Relaxed surfaces of Sc4O4SeS2 (Pc)

Miller indices refer to the conventional cell with roughly a = 6.0 Å, b = 7.9 Å, c = 7.1 Å, beta = 107.2°. A slab's termination, or an adsorbate's site, needn't be the most stable one. Unless it was free, the lattice is the bulk crystal's, which may come from another functional.

A (100) slab (16 O, 8 S, 16 Sc and 4 Se atoms), relaxed in r2SCAN with the first 14 atoms held:
44
Lattice="7.0482 0 0 0 7.9176 0 0 0 26.6252" pbc="T T F"
Sc -0.001 0.005 11.305
Sc 7.046 3.949 11.266
Sc 3.522 3.969 11.266
Sc 3.524 7.913 11.305
S 5.29 2.591 13.208
S 1.765 3.167 13.222
S 5.289 4.751 13.222
S 1.766 5.326 13.208
Se 1.764 0.35 13.418
Se 5.288 7.568 13.418
Sc 0.019 1.933 15.144
Sc 3.511 1.941 15.143
Sc 3.543 5.985 15.144
Sc 7.035 5.977 15.143
S 0.002 1.94 7.646
S 3.526 5.978 7.646
Sc 1.632 1.963 9.445
Sc 5.425 1.966 9.445
Sc 1.901 5.952 9.445
Sc 5.156 5.954 9.445
O 5.287 3.947 10.14
O 1.763 3.971 10.14
O 5.288 0.014 10.181
O 1.764 7.904 10.181
O 3.515 1.97 10.364
O 7.039 5.947 10.364
O 0.019 1.963 10.687
O 3.543 5.955 10.687
O 3.526 3.948 15.78
O 0.002 3.97 15.78
O 3.526 0.014 16.028
O 0.002 7.904 16.028
O 1.788 1.977 16.307
O 5.264 1.961 16.288
O 5.312 5.94 16.307
O 1.74 5.957 16.288
Sc 5.29 3.949 16.97
Sc 1.766 3.968 16.97
Sc 5.29 0.004 17.096
Sc 1.766 7.913 17.096
S 0.002 3.26 18.829
S 3.526 4.657 18.829
Se 0 1.018 19.111
Se 3.524 6.9 19.111

A (010) slab (16 O, 8 S, 16 Sc and 4 Se atoms), relaxed in r2SCAN with the first 18 atoms held:
44
Lattice="6.0196 0 0 -2.0569 6.7414 0 0 0 30.7262" pbc="T T F"
S 0.284 5.617 12.196
S 1.299 2.243 12.772
Sc 3.67 1.106 13.422
O 4.213 3.152 13.404
Sc 2.632 4.507 13.43
O 3.216 6.493 13.386
Se 0.472 5.672 15.014
O 4.504 1.378 15.34
Sc 4.985 3.368 15.359
O 3.476 4.749 15.386
Sc 3.957 6.739 15.368
Se 1.5 2.302 15.713
Sc 3.66 1.137 17.296
O 4.244 3.122 17.34
Sc 2.641 4.477 17.304
O 3.184 6.522 17.323
S 0.27 5.613 17.954
S 1.313 2.246 18.53
Se 1.962 2.011 7.644
O 3.775 4.982 7.589
Sc -1.403 6.534 8.138
Sc 2.856 4.337 9.155
O 3.187 6.652 9.482
Sc 3.638 1.191 9.611
O 4.277 3.022 9.584
S 0.303 5.498 9.894
S 1.334 2.157 10.572
Sc 4.961 3.372 11.43
O 3.372 4.724 11.405
O 4.385 1.327 11.54
Sc 3.91 6.712 11.453
O 3.356 4.698 19.186
Sc 5.989 0.001 19.296
O 4.4 1.354 19.321
Sc 4.939 3.341 19.273
S 0.306 5.528 20.154
S 1.332 2.128 20.833
Sc 2.61 4.561 21.115
O 3.249 6.393 21.143
O 4.216 3.281 21.244
Sc 3.885 0.966 21.571
Sc -0.375 3.163 22.588
O 4.804 1.611 23.137
Se 0.933 5.381 23.082

A (100) slab (16 O, 8 S, 16 Sc and 4 Se atoms), relaxed in r2SCAN with the first 14 atoms held:
44
Lattice="7.0482 0 0 0 7.9176 0 0 0 26.2192" pbc="T T F"
Sc -0.001 0.005 11.095
Sc 7.046 3.949 11.056
Sc 3.522 3.969 11.056
Sc 3.524 7.913 11.095
S 5.29 2.591 12.998
S 1.765 3.167 13.012
S 5.289 4.751 13.012
S 1.766 5.326 12.998
Se 1.764 0.35 13.208
Se 5.288 7.568 13.208
Sc 0.019 1.933 14.934
Sc 3.511 1.941 14.933
Sc 3.543 5.985 14.934
Sc 7.035 5.977 14.933
Se 3.52 1.924 7.281
Se 7.044 5.993 7.281
Sc 1.881 1.962 9.24
Sc 5.156 1.965 9.24
Sc 1.632 5.952 9.24
Sc 5.405 5.956 9.24
O 5.282 3.947 9.937
O 1.758 3.97 9.937
O 5.283 0.014 9.981
O 1.759 7.903 9.981
O 0.007 1.97 10.162
O 3.531 5.948 10.162
O 3.505 1.966 10.461
O 7.029 5.952 10.461
O 0.003 3.947 15.588
O 3.527 3.971 15.588
O 0.003 0.019 15.8
O 3.528 7.899 15.8
O 1.738 1.979 16.097
O 5.317 1.963 16.078
O 5.262 5.938 16.097
O 1.793 5.955 16.078
Sc 5.288 3.949 16.764
Sc 1.764 3.968 16.764
Sc 5.287 0.004 16.891
Sc 1.763 7.913 16.891
S 3.53 3.101 18.613
S 0.006 4.817 18.613
S 3.529 0.99 18.716
S 0.005 6.927 18.716

A (120) slab (32 O, 16 S, 32 Sc and 8 Se atoms), relaxed in r2SCAN with the first 36 atoms held:
88
Lattice="7.0482 0 0 3.5135 13.9746 0 0 0 27.695" pbc="T T F"
O 1.761 0.85 11.627
O 7.041 7.947 11.558
O 3.517 7.967 11.586
O 5.285 0.876 11.665
Sc 3.524 0.003 12.232
Sc 7.048 0.008 12.239
S 7.047 4.649 12.187
Sc 5.279 7.03 12.222
Sc 8.803 7.019 12.206
Sc 1.776 2.681 12.741
Sc 5.268 2.686 12.748
S 3.522 4.964 12.669
Sc 3.5 9.717 12.811
Sc 7.056 9.721 12.818
Se 8.801 12.04 13.145
O 3.504 1.769 13.422
O 7.066 1.776 13.395
O 5.299 8.786 13.428
O 8.785 8.759 13.426
Se 5.277 12.437 13.721
S 7.046 5.861 13.974
S 3.523 6.199 14.441
O 1.761 3.222 14.848
O 5.285 3.203 14.82
O 3.517 10.08 14.889
O 7.041 10.106 14.927
S 8.804 13.88 15.449
Sc 3.522 2.285 15.484
Sc 7.046 2.274 15.468
Sc 5.28 9.233 15.494
Sc 8.804 9.238 15.501
S 1.765 0.22 15.931
Sc 3.532 11.912 16.003
Sc 7.024 11.916 16.01
Sc 1.744 4.973 16.074
Sc 5.3 4.977 16.08
S 7.056 1.417 7.822
O 3.52 5.932 8.243
O 7.04 5.963 8.3
S 3.512 2.141 8.535
O 5.272 12.499 8.54
O 8.793 12.511 8.474
S 8.806 9.401 8.6
Sc 1.766 5.148 8.839
Sc 5.269 5.142 8.848
S 5.277 9.516 8.931
Sc 3.488 11.636 9.107
Sc 7.053 11.647 9.129
Sc 1.73 0.283 9.508
Sc 5.311 0.299 9.49
Se 7.044 2.956 9.464
Sc 3.52 7.668 9.514
Sc 7.041 7.673 9.51
O 1.779 6.63 10.138
O 5.256 6.62 10.143
O 7.064 13.427 10.226
O 3.481 13.407 10.261
Se 3.516 3.468 10.389
S 8.803 10.748 11.069
S 5.28 11.216 11.62
Se 7.036 7.27 16.306
O 5.263 10.953 16.628
O 8.819 10.952 16.606
O 3.528 4.02 16.665
O 7.043 3.998 16.661
Se 3.525 7.634 16.83
S 5.287 1.326 17.648
O 3.5 12.299 18.025
O 7.054 12.29 18.028
O 5.282 5.322 18.147
O 1.767 5.369 18.095
Sc 5.26 11.272 18.714
Sc 8.815 11.263 18.705
S 1.765 1.989 18.761
Sc 3.488 4.537 18.803
Sc 7.087 4.551 18.806
Sc 5.273 7.199 19.128
S 7.037 9.363 19.145
Sc 8.834 7.227 19.152
Sc 3.493 13.865 19.269
Sc 7.059 13.859 19.258
S 3.513 9.513 19.551
Se 5.29 2.418 19.714
O 7.055 6.371 19.733
O 3.525 6.358 19.782
O 5.276 13.032 19.828
O 8.8 13.012 19.876
Se 1.761 3.289 20.61

A (110) slab (24 O, 12 S, 24 Sc and 6 Se atoms), relaxed in r2SCAN with the first 22 atoms held:
66
Lattice="7.0482 0 0 1.7567 9.7897 0 0 0 28.0294" pbc="T T F"
O 1.761 3.908 12.127
O 5.285 3.88 12.107
Se 7.045 8.268 12.238
Se 3.52 8.833 12.65
Sc 1.744 5.966 12.699
Sc 5.3 5.972 12.703
Sc 3.522 3.236 13.038
Sc 7.046 3.22 13.026
O 3.542 5.294 13.59
O 7.028 5.267 13.597
S 5.29 0.98 13.798
S 1.765 1.437 14.148
O 1.761 7.001 14.536
O 5.285 7.038 14.563
Sc 1.776 9.099 14.977
Sc 5.268 9.105 14.981
S 5.289 2.718 15.08
S 1.766 3.192 15.407
Sc 3.524 6.404 15.389
Sc 7.048 6.411 15.394
O 3.504 8.466 15.923
O 7.066 8.464 15.895
Se 7.033 0.807 6.651
O 3.481 7.282 7.683
O 7.06 7.259 7.705
Se 3.5 2.536 7.996
Sc 3.347 9.299 8.14
Sc 7.186 9.281 8.137
Sc 5.246 6.788 8.533
Sc 1.768 6.645 8.554
O 5.278 8.813 8.889
S 7.06 4.326 9.006
S 3.54 4.519 9.234
O 1.732 8.592 9.199
O 1.703 0.658 9.913
O 5.319 0.681 9.935
Sc 1.817 2.729 10.277
Sc 5.218 2.733 10.277
S 7.042 5.932 10.441
Sc 3.511 0.064 10.676
Sc 7.037 0.099 10.84
S 3.587 6.579 10.781
O 3.503 2.058 11.319
O 7.061 2.13 11.264
O 3.536 0.421 16.763
O 7.046 0.384 16.768
Sc 7.042 2.38 17.122
Se 5.179 5.042 17.115
Sc 3.544 2.386 17.241
Se 1.769 6.444 17.737
Sc 3.536 9.51 17.746
Sc 7.037 9.497 17.736
O 1.733 1.798 18.1
O 5.331 1.794 18.103
O 7.1 3.525 18.937
S 5.272 7.675 18.879
O 3.511 3.276 19.246
Sc 7.063 5.451 19.526
Sc 3.536 5.3 19.551
Sc 5.42 2.815 19.834
S 1.756 9.166 19.787
Sc 1.649 2.785 19.87
S 5.293 9.54 19.86
O 1.739 4.814 20.433
O 5.328 4.788 20.414
S 7.03 1.12 21.031
